Computed properties of Hf2Mn (C2/m)

This crystal was modelled from Ti2Mo (C2/m; itself a constructed crystal) by replacing Ti by Hf, then replacing Mo by Mn.

Method
PBEsol: plane-wave DFT, gave the structure
HSE12s: hybrid DFT, at the PBEsol geometry
PET-OMat-S: machine-learned potential, relaxed for itself

Computing times, on virtual CPUs of a shared AMD EPYC server
Method | k-points | One run
PBEsol | 10×10×8 | 1.9 min on 1 CPU
r2SCAN | 10×10×8 | 1.9 min on 1 CPU
HSE12s | 8×8×7 | 83 s on 8 CPUs
PET-OMat-S | n/a | under 1 s on 1 CPU
One run is the wall time to compute the 6-atom cell from scratch, at fixed geometry with those k-points, plus any analysis of its bands, orbitals and charges, which differs between methods.

The properties listed below are for a state with no moment on Mn. The formation energy's elemental references include antiferromagnetic fcc Mn. HSE12s tends to make a metal's bands too wide and its moments too large, so a GGA is often nearer to measurement. HSE12s is a refit of the screened hybrid HSE06, with more exact exchange of half the range. The density of states is a broadened average over interpolated bands, and can be 20% or more from the value at the Fermi level itself. A review of the runs doubts the density of states, volume per atom and formation energy from r2SCAN and HSE12s, as a missing or small moment may come from starting with too little spin, or none.

Properties
Property | Method and value
Formation energy (eV/atom) | PBEsol gives −0.024, PET-OMat-S gives −0.043
Volume per atom (Å³) | PBEsol gives 17.59, PET-OMat-S gives 18.24
Bulk modulus (GPa) | PBEsol gives 134, PET-OMat-S gives 122
Density of states at E_F (states/eV per atom) | PBEsol gives 1.23, HSE12s gives 0.90
Shear modulus (GPa) | PBEsol gives 38, PET-OMat-S gives 42

It has no band gap in PBEsol, and the states at the Fermi level are mainly Hf d and Mn d. It has none in HSE12s either. r2SCAN in a DFT program disagrees on the formation energy, giving 0.136 eV/atom. The hybrid HSE06 in a DFT program has no result, as its relaxation didn't settle in 14 steps.

Stability
At 0 K, PBEsol finds no imaginary vibration at the zone centre.

Structure
data_Hf2Mn
_symmetry_space_group_name_H-M 'C2/m'
_symmetry_Int_Tables_number 12
_cell_length_a 10.139
_cell_length_b 4.249
_cell_length_c 6.174
_cell_angle_alpha 90
_cell_angle_beta 127.46
_cell_angle_gamma 90
loop_
_atom_site_label
_atom_site_fract_x
_atom_site_fract_y
_atom_site_fract_z
Hf1 0.0617 0 0.8146
Hf2 0.6816 0 0.2726
Mn1 0.3666 0 0.3453